Relaxed structures: Pnma Co2Si(101) on I41/amd Mg2NF(101)

3 cells of Co2Si(101) on 4 of Mg2NF(101), with [10-1] along [010]; the film is strained by −1.5% and −1.9% in the plane and +1.5% along its normal. The learned potential PET-MAD placed the film on the substrate, for up to three pairs of terminations. DFT then relaxed up to 6 Å on each side of the interface, with the rest of the substrate held and the rest of the film rigid, and the same atoms of each slab alone.

The interface (72 Co, 40 F, 80 Mg, 40 N and 36 Si atoms), relaxed in r2SCAN+rVV10:
268
Lattice="-8.3123 0 0 0 -10.8168 0 0 0 44.8" pbc="T T F"
F -6.239 -10.602 7.134
F -2.083 -10.602 7.134
F -4.161 -5.194 7.134
F -0.005 -5.194 7.134
Mg -6.239 -5.42 7.415
Mg -2.083 -5.42 7.415
Mg -4.161 -0.011 7.415
Mg -0.005 -0.011 7.415
N -6.239 -7.244 8.191
N -2.082 -7.244 8.191
N -4.16 -1.835 8.191
N -0.004 -1.835 8.191
Mg -4.16 -7.522 8.271
Mg -0.004 -7.522 8.271
Mg -6.238 -2.114 8.271
Mg -2.082 -2.114 8.271
Mg -6.237 -9.203 8.818
Mg -2.081 -9.203 8.818
Mg -4.159 -3.795 8.818
Mg -0.003 -3.795 8.818
N -4.16 -9.552 9.038
N -0.004 -9.552 9.038
N -6.238 -4.143 9.038
N -2.082 -4.143 9.038
Mg -6.236 -6.107 9.965
Mg -2.08 -6.107 9.965
Mg -4.158 -0.699 9.965
Mg -0.002 -0.699 9.965
F -4.158 -6.468 10.11
F -0.002 -6.468 10.11
F -6.236 -1.059 10.11
F -2.08 -1.059 10.11
F -6.235 -8.722 11.004
F -2.079 -8.722 11.004
F -4.157 -3.314 11.004
F -0.001 -3.314 11.004
Mg -4.157 -9.033 11.127
Mg -0.001 -9.033 11.127
Mg -6.236 -3.625 11.127
Mg -2.079 -3.625 11.127
N -6.235 -5.586 11.985
N -2.079 -5.586 11.985
N -4.157 -0.177 11.985
N -0.001 -0.177 11.985
Mg -4.157 -5.924 12.126
Mg -0.001 -5.924 12.126
Mg -6.235 -0.516 12.126
Mg -2.079 -0.516 12.126
Mg -6.234 -7.554 12.79
Mg -2.078 -7.554 12.79
Mg -4.156 -2.145 12.79
Mg 0 -2.145 12.79
N -4.156 -7.894 12.931
N 0 -7.894 12.931
N -6.234 -2.486 12.931
N -2.078 -2.486 12.931
Mg -4.156 -9.859 13.749
Mg 0 -9.859 13.749
Mg -6.234 -4.45 13.749
Mg -2.078 -4.45 13.749
F -6.234 -10.199 13.891
F -2.078 -10.199 13.891
F -4.156 -4.791 13.891
F 0 -4.791 13.891
F -6.234 -7.096 14.85
F -2.078 -7.096 14.85
F -4.156 -1.687 14.85
F 0 -1.687 14.85
Mg -4.156 -7.436 14.992
Mg 0 -7.436 14.992
Mg -6.234 -2.028 14.992
Mg -2.078 -2.028 14.992
N -4.156 -9.401 15.809
N 0 -9.401 15.809
N -6.234 -3.992 15.809
N -2.078 -3.992 15.809
Mg -6.234 -9.741 15.951
Mg -2.078 -9.741 15.951
Mg -4.156 -4.333 15.951
Mg 0 -4.333 15.951
Mg -6.234 -5.957 16.627
Mg -2.078 -5.957 16.627
Mg -4.156 -0.548 16.627
Mg 0 -0.548 16.627
N -4.156 -6.297 16.769
N 0 -6.297 16.769
N -6.234 -0.889 16.769
N -2.078 -0.889 16.769
Mg -4.156 -8.262 17.586
Mg 0 -8.262 17.586
Mg -6.234 -2.853 17.586
Mg -2.078 -2.853 17.586
F -6.234 -8.602 17.728
F -2.078 -8.602 17.728
F -4.156 -3.194 17.728
F 0 -3.194 17.728
F -6.234 -5.499 18.687
F -2.078 -5.499 18.687
F -4.156 -0.09 18.687
F 0 -0.09 18.687
Mg -4.156 -5.839 18.829
Mg 0 -5.839 18.829
Mg -6.234 -0.431 18.829
Mg -2.078 -0.431 18.829
N -4.156 -7.804 19.646
N 0 -7.804 19.646
N -6.234 -2.395 19.646
N -2.078 -2.395 19.646
Mg -6.234 -8.144 19.788
Mg -2.078 -8.144 19.788
Mg -4.156 -2.736 19.788
Mg 0 -2.736 19.788
Mg -4.154 -9.752 20.442
Mg 0 -9.795 20.462
Mg -6.231 -4.345 20.463
Mg -2.086 -4.342 20.452
N -6.213 -10.096 20.593
N -2.097 -10.11 20.593
N -4.152 -4.732 20.592
N -0.006 -4.722 20.629
Mg -2.099 -1.256 21.45
Mg -6.21 -1.243 21.433
Mg -0.023 -6.756 21.52
Mg -4.136 -6.71 21.475
F -0.005 -1.427 21.478
F -6.245 -7.233 21.728
F -4.142 -1.766 21.658
F -2.075 -7.301 21.753
F -6.128 -3.682 22.431
F -0.017 -9.104 22.468
F -2.172 -3.723 22.482
Mg -6.243 -9.497 22.614
Mg -2.067 -9.514 22.6
F -4.121 -9.074 22.555
Mg -4.143 -4.167 22.597
Mg -0.054 -4.2 22.631
N -6.199 -0.681 23.422
N -4.132 -6.126 23.481
N -2.108 -0.667 23.467
N -0.03 -6.158 23.572
Mg -0.004 -1.017 23.571
Mg -6.26 -6.468 23.7
Mg -4.15 -0.981 23.699
Mg -2.066 -6.423 23.799
N -0.012 -2.946 24.245
Mg -6.313 -2.68 24.288
Mg -4.162 -8.083 24.49
Mg -2.024 -2.654 24.503
N -6.185 -8.364 24.631
N -4.208 -2.905 24.65
Mg -8.266 -8.082 24.747
N -2.096 -8.333 24.796
F -6.238 -4.82 24.812
F -8.305 -10.261 24.877
Mg -6.233 -10.41 25.125
F -4.14 -10.294 25.136
F -2.127 -4.771 25.059
Mg -1.974 -10.425 25.221
Mg -4.276 -5.003 25.192
Mg -8.268 -4.744 25.21
Co -4.465 -2.601 26.422
Co -2.348 -8.175 26.613
Co -5.904 -8.057 26.612
Co -2.483 -4.441 27.056
Co -2.673 -1.342 27.119
Si -7.076 -2.775 27.249
Co -4.047 -10.026 27.273
Si -7.172 -6.455 27.338
Co -3.931 -6.492 27.378
Co -5.738 -4.647 27.404
Co -5.889 -0.928 27.427
Si -6.994 -9.831 27.505
Co -0.178 -8.232 27.675
Co -0.072 -0.903 27.702
Co -8.273 -4.615 27.775
Si -1.286 -2.801 27.811
Si -1.804 -10.086 27.947
Si -1.649 -6.349 27.889
Si -4.08 -8.254 28.671
Si -3.981 -4.571 28.744
Si -4.084 -1.067 28.776
Co -5.666 -6.5 29.077
Co -5.604 -2.826 29.104
Co -5.628 -10.01 29.208
Co -1.809 -8.209 29.362
Co -1.732 -4.563 29.427
Co -8.289 -9.999 29.481
Co -8.282 -6.451 29.469
Co -8.199 -2.796 29.519
Co -1.73 -1.053 29.454
Si -6.913 -4.648 29.649
Si -6.931 -0.995 29.627
Si -6.974 -8.228 29.665
Co -3.355 -10.044 29.917
Co -3.376 -6.413 29.965
Co -3.384 -2.812 30.072
Co -4.991 -8.223 30.803
Co -4.989 -4.616 30.822
Co -5.007 -1.039 30.866
Si -1.448 -10.027 31.196
Si -1.447 -6.418 31.177
Si -1.416 -2.815 31.194
Co -6.652 -10.021 31.384
Co -0.151 -8.221 31.373
Co -6.646 -6.427 31.361
Co -0.125 -4.628 31.354
Co -6.638 -2.824 31.378
Co -0.117 -1.004 31.361
Co -2.707 -8.222 31.68
Co -2.697 -4.623 31.701
Co -2.696 -1.007 31.705
Si -4.371 -10.026 32.009
Si -4.381 -6.421 32.021
Si -4.398 -2.827 32.062
Si -6.64 -8.226 32.791
Si -6.64 -4.62 32.791
Si -6.64 -1.014 32.791
Co -0.029 -10.031 33.129
Co -0.029 -6.425 33.129
Co -0.029 -2.82 33.129
Co -4.374 -8.224 33.437
Co -4.374 -4.618 33.437
Co -4.374 -1.013 33.437
Co -2.607 -10.027 33.491
Co -2.607 -6.421 33.491
Co -2.607 -2.816 33.491
Si -1.31 -8.226 33.623
Si -1.31 -4.62 33.623
Si -1.31 -1.014 33.623
Co -6.015 -10.028 33.946
Co -6.015 -6.423 33.946
Co -6.015 -2.817 33.946
Co -7.697 -8.227 34.812
Co -7.697 -4.622 34.812
Co -7.697 -1.016 34.812
Si -4.101 -10.028 35.222
Si -4.101 -6.422 35.222
Si -4.101 -2.817 35.222
Co -1.006 -10.028 35.409
Co -2.798 -8.225 35.359
Co -1.006 -6.423 35.409
Co -2.798 -4.619 35.359
Co -1.006 -2.817 35.409
Co -2.798 -1.014 35.359
Co -5.39 -8.225 35.651
Co -5.39 -4.62 35.651
Co -5.39 -1.014 35.651
Si -7.016 -10.03 35.959
Si -7.016 -6.425 35.959
Si -7.016 -2.819 35.959
Si -1.188 -8.227 36.971
Si -1.188 -4.621 36.971
Si -1.188 -1.016 36.971
Co -2.69 -10.029 37.154
Co -2.69 -6.424 37.154
Co -2.69 -2.818 37.154
Co -7.076 -8.227 37.343
Co -7.076 -4.622 37.343
Co -7.076 -1.016 37.343
Co -5.279 -10.028 37.413
Co -5.279 -6.422 37.413
Co -5.279 -2.817 37.413
Si -3.994 -8.225 37.551
Si -3.994 -4.62 37.551
Si -3.994 -1.014 37.551
Co -0.127 -10.031 37.744
Co -0.127 -6.425 37.744
Co -0.127 -2.82 37.744

The strained slab of Pnma Co2Si(101) alone (72 Co and 36 Si atoms), relaxed in r2SCAN+rVV10:
108
Lattice="-8.3123 0 0 0 -10.8168 0 0 0 24" pbc="T T F"
Co -2.656 -8.213 6.644
Co -2.656 -4.607 6.644
Co -2.656 -1.001 6.644
Si -7.074 -10.015 6.745
Si -7.074 -6.41 6.745
Si -7.074 -2.804 6.745
Co -5.778 -8.213 7.01
Co -5.778 -4.607 7.01
Co -5.778 -1.001 7.01
Co -3.966 -10.015 7.066
Co -3.966 -6.41 7.066
Co -3.966 -2.804 7.066
Si -1.496 -10.015 7.327
Co -0.021 -8.213 7.256
Si -1.496 -6.41 7.327
Co -0.021 -4.607 7.256
Si -1.496 -2.804 7.327
Co -0.021 -1.001 7.256
Si -4.039 -8.213 8.451
Si -4.039 -4.607 8.451
Si -4.039 -1.001 8.451
Co -5.674 -10.015 8.728
Co -5.674 -6.41 8.728
Co -5.674 -2.804 8.728
Co -8.287 -10.015 9.048
Co -1.741 -8.213 8.98
Co -8.287 -6.41 9.048
Co -1.741 -4.607 8.98
Co -8.287 -2.804 9.048
Co -1.741 -1.001 8.98
Si -6.971 -8.213 9.181
Si -6.971 -4.607 9.181
Si -6.971 -1.001 9.181
Co -3.384 -10.015 9.61
Co -3.384 -6.41 9.61
Co -3.384 -2.804 9.61
Co -5.053 -8.212 10.456
Co -5.053 -4.607 10.456
Co -5.053 -1.001 10.456
Si -1.442 -10.016 10.761
Si -1.442 -6.41 10.761
Si -1.442 -2.804 10.761
Co -0.146 -8.213 10.933
Co -0.146 -4.608 10.933
Co -0.146 -1.002 10.933
Co -6.688 -10.015 10.954
Co -6.688 -6.41 10.954
Co -6.688 -2.804 10.954
Co -2.714 -8.212 11.286
Co -2.714 -4.607 11.286
Co -2.714 -1.001 11.286
Si -4.413 -10.015 11.631
Si -4.413 -6.409 11.631
Si -4.413 -2.804 11.631
Si -6.667 -8.213 12.378
Si -6.667 -4.607 12.378
Si -6.667 -1.002 12.378
Co -0.055 -10.018 12.715
Co -0.055 -6.413 12.715
Co -0.055 -2.807 12.715
Co -4.4 -8.211 13.023
Co -4.4 -4.606 13.023
Co -4.4 -1 13.023
Co -2.633 -10.014 13.077
Co -2.633 -6.409 13.077
Co -2.633 -2.803 13.077
Si -1.337 -8.213 13.21
Si -1.337 -4.607 13.21
Si -1.337 -1.002 13.21
Co -6.042 -10.015 13.532
Co -6.042 -6.41 13.532
Co -6.042 -2.804 13.532
Co -7.723 -8.215 14.399
Co -7.723 -4.609 14.399
Co -7.723 -1.004 14.399
Si -4.128 -10.015 14.809
Si -4.128 -6.409 14.809
Si -4.128 -2.804 14.809
Co -2.825 -8.212 14.946
Co -2.825 -4.607 14.946
Co -2.825 -1.001 14.946
Co -1.032 -10.016 14.995
Co -1.032 -6.41 14.995
Co -1.032 -2.805 14.995
Co -5.417 -8.212 15.237
Co -5.417 -4.607 15.237
Co -5.417 -1.001 15.237
Si -7.043 -10.018 15.546
Si -7.043 -6.412 15.546
Si -7.043 -2.807 15.546
Si -1.215 -8.214 16.557
Si -1.215 -4.609 16.557
Si -1.215 -1.003 16.557
Co -2.716 -10.017 16.74
Co -2.716 -6.411 16.74
Co -2.716 -2.805 16.74
Co -7.103 -8.215 16.929
Co -7.103 -4.609 16.929
Co -7.103 -1.003 16.929
Co -5.306 -10.015 16.999
Co -5.306 -6.409 16.999
Co -5.306 -2.804 16.999
Si -4.021 -8.213 17.137
Si -4.021 -4.607 17.137
Si -4.021 -1.001 17.137
Co -0.153 -10.018 17.331
Co -0.153 -6.413 17.331
Co -0.153 -2.807 17.331

The interface (72 Co, 40 F, 80 Mg, 40 N and 36 Si atoms), relaxed in r2SCAN+rVV10:
268
Lattice="-8.3123 0 0 0 -10.8168 0 0 0 44.8" pbc="T T F"
F -6.239 -10.602 6.976
F -2.083 -10.602 6.976
F -4.161 -5.194 6.976
F -0.005 -5.194 6.976
Mg -6.239 -5.42 7.257
Mg -2.083 -5.42 7.257
Mg -4.161 -0.011 7.257
Mg -0.005 -0.011 7.257
N -6.239 -7.244 8.033
N -2.082 -7.244 8.033
N -4.16 -1.835 8.033
N -0.004 -1.835 8.033
Mg -4.16 -7.522 8.113
Mg -0.004 -7.522 8.113
Mg -6.238 -2.114 8.113
Mg -2.082 -2.114 8.113
Mg -6.237 -9.203 8.66
Mg -2.081 -9.203 8.66
Mg -4.159 -3.795 8.66
Mg -0.003 -3.795 8.66
N -4.16 -9.552 8.88
N -0.004 -9.552 8.88
N -6.238 -4.143 8.88
N -2.082 -4.143 8.88
Mg -6.236 -6.107 9.807
Mg -2.08 -6.107 9.807
Mg -4.158 -0.699 9.807
Mg -0.002 -0.699 9.807
F -4.158 -6.468 9.952
F -0.002 -6.468 9.952
F -6.236 -1.059 9.952
F -2.08 -1.059 9.952
F -6.235 -8.722 10.847
F -2.079 -8.722 10.847
F -4.157 -3.314 10.847
F -0.001 -3.314 10.847
Mg -4.157 -9.033 10.969
Mg -0.001 -9.033 10.969
Mg -6.236 -3.625 10.969
Mg -2.079 -3.625 10.969
N -6.235 -5.586 11.827
N -2.079 -5.586 11.827
N -4.157 -0.177 11.827
N -0.001 -0.177 11.827
Mg -4.157 -5.924 11.969
Mg -0.001 -5.924 11.969
Mg -6.235 -0.516 11.969
Mg -2.079 -0.516 11.969
Mg -6.234 -7.554 12.632
Mg -2.078 -7.554 12.632
Mg -4.156 -2.145 12.632
Mg 0 -2.145 12.632
N -4.156 -7.894 12.774
N 0 -7.894 12.774
N -6.234 -2.486 12.774
N -2.078 -2.486 12.774
Mg -4.156 -9.859 13.591
Mg 0 -9.859 13.591
Mg -6.234 -4.45 13.591
Mg -2.078 -4.45 13.591
F -6.234 -10.199 13.733
F -2.078 -10.199 13.733
F -4.156 -4.791 13.733
F 0 -4.791 13.733
F -6.234 -7.096 14.692
F -2.078 -7.096 14.692
F -4.156 -1.687 14.692
F 0 -1.687 14.692
Mg -4.156 -7.436 14.834
Mg 0 -7.436 14.834
Mg -6.234 -2.028 14.834
Mg -2.078 -2.028 14.834
N -4.156 -9.401 15.651
N 0 -9.401 15.651
N -6.234 -3.992 15.651
N -2.078 -3.992 15.651
Mg -6.234 -9.741 15.793
Mg -2.078 -9.741 15.793
Mg -4.156 -4.333 15.793
Mg 0 -4.333 15.793
Mg -6.234 -5.957 16.469
Mg -2.078 -5.957 16.469
Mg -4.156 -0.548 16.469
Mg 0 -0.548 16.469
N -4.156 -6.297 16.611
N 0 -6.297 16.611
N -6.234 -0.889 16.611
N -2.078 -0.889 16.611
Mg -4.156 -8.262 17.428
Mg 0 -8.262 17.428
Mg -6.234 -2.853 17.428
Mg -2.078 -2.853 17.428
F -6.234 -8.602 17.57
F -2.078 -8.602 17.57
F -4.156 -3.194 17.57
F 0 -3.194 17.57
F -6.234 -5.499 18.529
F -2.078 -5.499 18.529
F -4.156 -0.09 18.529
F 0 -0.09 18.529
Mg -4.156 -5.839 18.671
Mg 0 -5.839 18.671
Mg -6.234 -0.431 18.671
Mg -2.078 -0.431 18.671
N -4.156 -7.804 19.489
N 0 -7.804 19.489
N -6.234 -2.395 19.489
N -2.078 -2.395 19.489
Mg -6.234 -8.144 19.63
Mg -2.078 -8.144 19.63
Mg -4.156 -2.736 19.63
Mg 0 -2.736 19.63
Mg -8.306 -9.786 20.319
Mg -4.16 -9.742 20.293
Mg -2.081 -4.372 20.314
Mg -6.23 -4.344 20.283
N -6.211 -10.118 20.438
N -4.171 -4.728 20.416
N -2.097 -10.108 20.459
N -8.299 -4.7 20.462
Mg -8.285 -6.713 21.333
Mg -4.17 -6.707 21.309
Mg -6.215 -1.258 21.297
Mg -2.11 -1.277 21.312
F -2.073 -6.947 21.405
F -0.007 -1.457 21.351
F -6.222 -7.226 21.545
F -4.164 -1.869 21.573
F -8.244 -9.12 22.293
F -4.205 -9.082 22.346
F -2.213 -3.713 22.337
Mg -4.178 -4.177 22.384
F -6.127 -3.705 22.358
Mg -2.092 -9.56 22.484
Mg -6.213 -9.514 22.462
Mg -8.263 -4.188 22.474
N -4.17 -6.08 23.336
N -6.198 -0.704 23.314
N -8.266 -6.125 23.372
Mg -0.023 -1.054 23.417
N -2.136 -0.727 23.353
Mg -2.045 -6.448 23.501
Mg -6.228 -6.437 23.648
Mg -4.164 -1.019 23.58
N 0 -2.97 24.122
N -2.071 -8.378 24.21
Mg -4.105 -8.078 24.329
Mg -0.02 -8.092 24.342
Mg -6.324 -2.656 24.318
Mg -2.005 -2.69 24.288
N -6.213 -8.37 24.538
F -0.024 -10.304 24.687
N -4.182 -2.858 24.731
F -2.074 -4.829 24.784
Mg -6.42 -10.398 25.008
F -4.157 -10.301 25.011
Mg -4.031 -4.943 25.029
F -6.185 -4.81 24.964
Mg -0.043 -4.801 25.04
Mg -1.965 -10.246 25.051
Si -4.209 -2.757 26.497
Co -6.146 -8.186 26.581
Si -4.352 -10.26 26.913
Si -4.383 -6.631 26.997
Co -6.259 -4.841 27.096
Co -6.053 -1.104 27.208
Co -0.569 -8.48 27.411
Si -7.583 -6.643 27.443
Co -2.12 -6.588 27.437
Si -7.533 -2.92 27.408
Co -2.061 -2.934 27.506
Co -0.448 -1.055 27.494
Co -2.168 -10.24 27.604
Si -7.354 -10.1 27.592
Co -0.466 -4.764 27.586
Co -3.891 -4.644 27.821
Co -3.916 -8.455 28.036
Co -3.842 -1.23 28.041
Co -5.529 -2.985 28.684
Co -5.585 -6.578 28.843
Co -5.504 -10.219 28.925
Co -7.173 -8.386 29.229
Si -1.957 -8.391 29.159
Si -1.988 -4.782 29.161
Si -1.886 -1.179 29.209
Co -0.626 -6.594 29.339
Co -7.142 -4.776 29.314
Co -7.175 -1.174 29.326
Co -0.589 -10.17 29.392
Co -0.582 -2.981 29.376
Co -3.232 -6.577 29.607
Co -3.212 -2.978 29.65
Co -3.208 -10.213 29.722
Si -4.859 -4.762 29.943
Si -4.926 -8.376 30.047
Si -4.923 -1.23 30.038
Si -7.098 -10.178 30.748
Si -7.137 -6.585 30.736
Si -7.079 -2.986 30.724
Co -0.483 -8.38 31.084
Co -0.495 -4.787 31.082
Co -0.485 -1.179 31.11
Co -4.866 -10.194 31.45
Co -3.082 -8.38 31.417
Co -4.87 -6.565 31.41
Co -3.085 -4.788 31.409
Co -4.86 -3.007 31.431
Co -3.088 -1.188 31.435
Si -1.767 -10.189 31.607
Si -1.775 -6.585 31.585
Si -1.772 -2.986 31.595
Co -6.501 -8.378 31.951
Co -6.501 -4.785 31.951
Co -6.494 -1.186 31.951
Co -8.133 -10.192 32.814
Co -8.133 -6.586 32.814
Co -8.133 -2.981 32.814
Si -4.559 -8.389 33.171
Si -4.559 -4.783 33.171
Si -4.559 -1.177 33.171
Co -3.261 -10.192 33.331
Co -1.475 -8.39 33.34
Co -3.261 -6.586 33.331
Co -1.475 -4.784 33.34
Co -3.261 -2.98 33.331
Co -1.475 -1.179 33.34
Co -5.834 -10.193 33.671
Co -5.834 -6.587 33.671
Co -5.834 -2.981 33.671
Si -7.529 -8.389 34
Si -7.529 -4.784 34
Si -7.529 -1.178 34
Si -1.447 -10.192 34.72
Si -1.447 -6.586 34.72
Si -1.447 -2.981 34.72
Co -3.154 -8.39 35.099
Co -3.154 -4.785 35.099
Co -3.154 -1.179 35.099
Co -7.486 -10.192 35.438
Co -5.759 -8.39 35.443
Co -7.486 -6.586 35.438
Co -5.759 -4.785 35.443
Co -7.486 -2.981 35.438
Co -5.759 -1.179 35.443
Si -4.431 -10.193 35.593
Si -4.431 -6.587 35.593
Si -4.431 -2.982 35.593
Co -0.789 -8.388 35.894
Co -0.789 -4.782 35.894
Co -0.789 -1.177 35.894
Co -2.474 -10.192 36.747
Co -2.474 -6.586 36.747
Co -2.474 -2.981 36.747
Co -4.137 -8.389 37.247
Co -4.137 -4.783 37.247
Co -4.137 -1.178 37.247
Co -5.908 -10.193 37.272
Si -7.197 -8.39 37.279
Co -5.908 -6.588 37.272
Si -7.197 -4.784 37.279
Co -5.908 -2.982 37.272
Si -7.197 -1.178 37.279
Co -0.253 -10.191 37.596
Co -0.253 -6.586 37.596
Co -0.253 -2.98 37.596
Si -1.869 -8.389 37.892
Si -1.869 -4.783 37.892
Si -1.869 -1.178 37.892

The strained slab of Pnma Co2Si(101) alone (72 Co and 36 Si atoms), relaxed in r2SCAN+rVV10:
108
Lattice="-8.3123 0 0 0 -10.8168 0 0 0 25.6" pbc="T T F"
Si -4.479 -10.199 7.262
Si -4.479 -6.594 7.262
Si -4.479 -2.988 7.262
Co -6.123 -8.396 7.568
Co -6.123 -4.791 7.568
Co -6.123 -1.185 7.568
Si -7.505 -10.199 7.823
Si -7.505 -6.593 7.823
Si -7.505 -2.988 7.823
Co -2.191 -10.199 7.9
Co -0.499 -8.396 7.887
Co -2.191 -6.594 7.9
Co -0.499 -4.79 7.887
Co -2.191 -2.988 7.9
Co -0.499 -1.185 7.887
Co -3.898 -8.396 8.413
Co -3.898 -4.791 8.413
Co -3.898 -1.185 8.413
Co -5.566 -10.199 9.275
Co -5.566 -6.593 9.275
Co -5.566 -2.988 9.275
Si -1.933 -8.396 9.57
Si -1.933 -4.791 9.57
Si -1.933 -1.185 9.57
Co -7.183 -8.396 9.718
Co -7.183 -4.791 9.718
Co -7.183 -1.185 9.718
Co -0.61 -10.199 9.753
Co -0.61 -6.594 9.753
Co -0.61 -2.988 9.753
Co -3.217 -10.199 10.065
Co -3.217 -6.594 10.065
Co -3.217 -2.988 10.065
Si -4.908 -8.396 10.443
Si -4.908 -4.791 10.443
Si -4.908 -1.185 10.443
Si -7.132 -10.199 11.155
Si -7.132 -6.594 11.155
Si -7.132 -2.988 11.155
Co -0.505 -8.396 11.497
Co -0.505 -4.791 11.497
Co -0.505 -1.185 11.497
Co -4.881 -10.199 11.845
Co -3.094 -8.396 11.84
Co -4.881 -6.593 11.845
Co -3.094 -4.791 11.84
Co -4.881 -2.988 11.845
Co -3.094 -1.185 11.84
Si -1.787 -10.199 12.005
Si -1.787 -6.594 12.005
Si -1.787 -2.988 12.005
Co -6.517 -8.396 12.37
Co -6.517 -4.791 12.37
Co -6.517 -1.185 12.37
Co -8.15 -10.199 13.228
Co -8.15 -6.594 13.228
Co -8.15 -2.988 13.228
Si -4.576 -8.396 13.586
Si -4.576 -4.79 13.586
Si -4.576 -1.185 13.586
Co -3.278 -10.199 13.745
Co -3.278 -6.593 13.745
Co -3.278 -2.988 13.745
Co -1.492 -8.397 13.754
Co -1.492 -4.791 13.754
Co -1.492 -1.186 13.754
Co -5.851 -10.2 14.086
Co -5.851 -6.594 14.086
Co -5.851 -2.989 14.086
Si -7.546 -8.397 14.415
Si -7.546 -4.791 14.415
Si -7.546 -1.186 14.415
Si -1.464 -10.199 15.134
Si -1.464 -6.594 15.134
Si -1.464 -2.988 15.134
Co -3.171 -8.398 15.514
Co -3.171 -4.792 15.514
Co -3.171 -1.187 15.514
Co -7.503 -10.199 15.852
Co -5.776 -8.398 15.857
Co -7.503 -6.594 15.852
Co -5.776 -4.792 15.857
Co -7.503 -2.988 15.852
Co -5.776 -1.186 15.857
Si -4.448 -10.2 16.008
Si -4.448 -6.595 16.008
Si -4.448 -2.989 16.008
Co -0.806 -8.396 16.308
Co -0.806 -4.79 16.308
Co -0.806 -1.184 16.308
Co -2.491 -10.199 17.161
Co -2.491 -6.594 17.161
Co -2.491 -2.988 17.161
Co -5.925 -10.201 17.686
Si -7.214 -8.397 17.694
Co -4.154 -8.396 17.661
Co -5.925 -6.595 17.686
Si -7.214 -4.791 17.694
Co -4.154 -4.791 17.661
Co -5.925 -2.99 17.686
Si -7.214 -1.186 17.694
Co -4.154 -1.185 17.661
Co -0.27 -10.199 18.011
Co -0.27 -6.593 18.011
Co -0.27 -2.987 18.011
Si -1.886 -8.396 18.307
Si -1.886 -4.791 18.307
Si -1.886 -1.185 18.307
